Relaxed structures: In0.9375Ga0.0625As/In0.75Al0.25As0.5P0.5 on InAs(001)

Each layer is strained to the substrate's lattice, and an alloy is one quasirandom cell.

Bulk In0.75Al0.25As0.5P0.5, strained in its (001) plane (4 Al, 8 As, 12 In and 8 P atoms), relaxed in r2SCAN+rVV10:
32
Lattice="8.6069 0 0 0 8.6069 0 0 0 11.2636" pbc="T T T"
Al 4.327 0.021 0.749
In 8.579 0.06 0.678
In 8.531 4.233 0.722
In 4.368 4.281 0.784
As 2.24 0.014 2.077
As 6.362 0.115 2.176
As 2.137 4.293 2.159
P 6.458 4.184 2.256
In 2.204 2.136 3.639
Al 6.42 2.191 3.605
In 6.446 6.423 3.555
In 2.164 6.475 3.604
P 8.496 2.157 4.844
P 8.594 6.451 4.935
P 4.427 2.17 5.034
As 4.323 6.444 5.133
In 8.538 0.023 6.262
Al 4.377 0.076 6.306
In 8.588 4.281 6.306
Al 4.328 4.233 6.359
As 2.242 0.026 7.59
P 6.359 0.015 7.63
P 2.259 4.275 7.617
P 6.351 4.289 7.652
In 6.397 6.467 9.034
In 6.441 2.141 9.073
In 2.156 2.182 9.109
In 2.212 6.422 9.067
P 8.589 2.164 10.473
As 8.586 6.436 10.502
As 4.312 2.062 10.624
As 4.329 6.542 10.661

A superlattice of the two layers (6 Al, 36 As, 1 Ga, 41 In and 12 P atoms), relaxed in r2SCAN:
96
Lattice="8.6069 0 0 0 8.6069 0 0 0 35.0016" pbc="T T T"
In 8.587 4.271 0.724
In 8.573 0.035 0.75
In 4.336 0.075 0.78
In 4.325 4.232 0.789
As 2.144 0.047 2.252
As 6.464 0.018 2.312
As 2.136 4.26 2.257
As 6.474 4.289 2.294
In 2.151 6.458 3.727
In 2.139 2.151 3.845
In 6.469 2.157 3.83
In 6.457 6.452 3.786
As 4.319 2.152 5.346
As 0.014 6.456 5.278
As 4.29 6.455 5.275
As 8.592 2.151 5.371
In 4.323 4.332 6.832
In 8.588 4.338 6.84
In 4.324 8.579 6.835
In 8.587 8.573 6.843
As 2.154 4.305 8.313
As 2.153 8.604 8.32
As 6.454 4.406 8.399
As 6.455 8.502 8.405
In 2.15 2.155 9.822
In 6.457 2.153 9.823
In 2.15 6.451 9.82
Ga 6.457 6.451 9.82
As 8.508 6.443 11.238
As 4.403 6.451 11.225
As 0.002 2.161 11.339
As 4.301 2.153 11.328
In 4.322 4.334 12.799
In 8.586 4.332 12.835
In 4.317 8.573 12.79
In 8.594 8.575 12.792
As 2.17 4.341 14.328
As 2.152 8.563 14.3
As 6.455 8.593 14.31
As 6.434 4.314 14.358
In 2.176 2.138 15.79
In 6.43 2.128 15.821
In 2.171 6.464 15.903
In 6.437 6.476 15.861
As 0.003 2.155 17.278
As 4.299 2.046 17.367
As 8.583 6.442 17.376
As 4.33 6.552 17.444
Al 4.327 0.025 18.803
In 8.577 0.035 18.822
In 4.36 4.27 18.816
In 8.539 4.256 18.852
As 2.262 0.012 20.169
As 2.162 4.296 20.25
As 6.338 0.119 20.268
P 6.432 4.181 20.33
In 6.427 6.419 21.638
In 2.213 2.137 21.723
Al 6.409 2.195 21.691
In 2.185 6.477 21.697
P 8.495 2.158 22.918
P 8.592 6.452 23.002
P 4.428 2.171 23.127
As 4.327 6.445 23.237
In 8.536 0.022 24.339
Al 4.378 0.079 24.396
Al 4.328 4.231 24.448
In 8.587 4.284 24.381
As 2.243 0.028 25.673
P 6.358 0.017 25.714
P 2.259 4.276 25.698
P 6.35 4.29 25.733
In 2.219 6.422 27.148
In 6.392 6.466 27.115
In 6.436 2.144 27.154
In 2.162 2.185 27.19
P 8.589 2.167 28.538
As 8.587 6.434 28.566
As 4.314 2.067 28.719
As 4.331 6.538 28.753
In 8.58 0.06 29.992
In 8.53 4.234 30.047
Al 4.329 0.02 30.102
In 4.376 4.283 30.159
As 2.223 0.016 31.406
As 6.384 0.116 31.508
As 2.118 4.295 31.5
P 6.487 4.189 31.615
Al 6.454 2.179 32.945
In 6.495 6.44 32.906
In 2.107 6.483 32.935
In 2.161 2.133 32.969
P 8.494 2.138 34.256
P 4.422 2.159 34.272
As 4.309 6.454 34.374
P 8.597 6.47 34.369
